Relaxed structures: Ba2ScBiO6

In Ba2ScBiO6, one O atom in 18 was replaced by N, Cl or As. All runs used one cell of 30 atoms, in which the atoms and the lattice relaxed.

N substituting for O in Ba2ScBiO6 (R-3), 1 in 18, spin-polarized, relaxed in PBEsol:
30
Lattice="-2.9541 5.1178 -0.0003 2.9585 5.1203 -0.0057 0.0131 0.0084 -14.4903" pbc="T T T"
Bi -2.936 5.13 -14.486
O 0.153 1.713 -13.261
O -1.532 4.146 -13.274
O 1.422 4.387 -13.287
Ba 0.02 6.837 -13.296
Sc 0.017 3.424 -12.089
O -1.389 2.457 -10.888
O 1.551 2.697 -10.87
Ba -2.938 5.129 -10.893
O -0.128 5.127 -10.885
Bi 0.027 6.841 -9.683
Ba 0.014 3.423 -8.493
O 1.45 5.863 -8.491
O 0.17 8.547 -8.47
O -1.502 6.105 -8.445
Sc -2.907 5.147 -7.288
N 1.505 4.178 -6.068
O -0.157 1.672 -6.042
O -1.477 4.361 -6.019
Ba 0.021 6.82 -6.043
Bi -0.013 3.401 -4.81
Ba -2.944 5.123 -3.603
O 0.097 5.109 -3.565
O -1.553 7.529 -3.584
O 1.403 7.767 -3.636
Sc -0.004 6.819 -2.408
Ba 0.007 3.417 -1.205
O -1.381 5.874 -1.167
O 1.561 6.11 -1.207
O -0.115 8.544 -1.224

N substituting for O in Ba2ScBiO6 (R-3), 1 in 18, spin-polarized, relaxed in r2SCAN:
30
Lattice="-2.974 5.1499 -0.0011 2.9725 5.149 -0.0108 0.0237 0.0168 -14.5502" pbc="T T T"
Bi -2.948 5.167 -14.549
O 1.492 4.337 -13.35
Ba 0.025 6.884 -13.353
O 0.048 1.731 -13.335
O -1.488 4.284 -13.327
Sc 0.025 3.451 -12.137
O -1.445 2.563 -10.927
Ba -2.947 5.17 -10.936
O -0.008 5.166 -10.916
O -1.445 7.765 -10.924
Bi 0.035 6.89 -9.723
Ba 0.024 3.453 -8.516
O 1.499 6.009 -8.508
O -1.453 6.074 -8.488
O 0.065 8.604 -8.515
Sc -2.905 5.19 -7.316
O -0.068 1.684 -6.051
N 1.491 4.249 -6.075
O -1.492 4.315 -6.069
Ba 0.024 6.878 -6.071
Bi -0.024 3.418 -4.832
O 1.442 7.748 -3.667
O 1.44 2.514 -3.603
O -0.002 5.149 -3.62
Ba 2.977 5.15 -3.639
Sc -0.016 6.856 -2.424
Ba 0 3.432 -1.21
O -1.451 5.984 -1.174
O 1.519 6.039 -1.225
O -0.018 8.587 -1.216

Cl substituting for O in Ba2ScBiO6 (R-3), 1 in 18, spin-polarized, relaxed in PBEsol:
30
Lattice="-2.9595 5.1633 -0.0027 3.0322 5.2055 -0.0966 0.2285 0.1402 -14.734" pbc="T T T"
Bi 3.211 5.354 -14.787
O 0.305 1.954 -13.594
Ba 0.24 7.081 -13.578
O 1.623 4.659 -13.547
O -1.379 4.409 -13.392
Sc 0.237 3.623 -12.333
Ba -2.736 5.347 -11.157
O -1.136 7.95 -11.248
O -1.137 2.569 -11.119
O 0.164 5.296 -11.025
Bi 0.317 7.127 -9.951
O 0.43 9.019 -9.035
Ba 0.227 3.63 -8.834
O 1.714 6.24 -8.638
O -1.244 6.511 -8.638
Sc -2.54 5.403 -7.578
O -1.046 4.426 -6.576
Cl 1.966 3.999 -6.275
Ba 0.315 6.599 -6.175
O 0 1.453 -5.943
Bi -0.189 3.319 -4.781
O 1.128 7.921 -3.791
O 0.05 5.249 -3.728
Ba 2.958 5.214 -3.545
O 1.165 2.454 -3.327
Sc -0.087 6.885 -2.463
O 1.589 6.142 -1.342
Ba -0.036 3.454 -1.153
O -1.392 5.831 -1.154
O -0.086 8.586 -1.161

Cl substituting for O in Ba2ScBiO6 (R-3), 1 in 18, spin-polarized, relaxed in r2SCAN:
30
Lattice="-2.9721 5.185 -0.0008 3.0522 5.2314 -0.098 0.2364 0.1392 -14.8294" pbc="T T T"
Bi 3.238 5.377 -14.878
O 0.257 1.94 -13.667
Ba 0.255 7.105 -13.662
O 1.678 4.622 -13.642
O -1.347 4.468 -13.499
Sc 0.245 3.634 -12.412
O -1.154 7.951 -11.301
O -1.173 2.623 -11.187
Ba -2.745 5.369 -11.221
O 0.216 5.335 -11.11
Bi 0.325 7.156 -10.021
O 0.403 9.029 -9.076
Ba 0.235 3.636 -8.885
O 1.742 6.288 -8.724
O -1.222 6.492 -8.719
Sc -2.546 5.422 -7.632
O -1.06 4.444 -6.607
Cl 1.979 4.055 -6.302
Ba 0.305 6.647 -6.217
O 0.037 1.499 -6.016
Bi -0.185 3.332 -4.809
O 1.192 7.901 -3.803
O -0.011 5.254 -3.722
Ba 2.993 5.238 -3.558
O 1.213 2.509 -3.379
Sc -0.082 6.916 -2.473
O 1.578 6.124 -1.327
Ba -0.037 3.476 -1.165
O -0.024 8.647 -1.177
O -1.438 5.913 -1.148
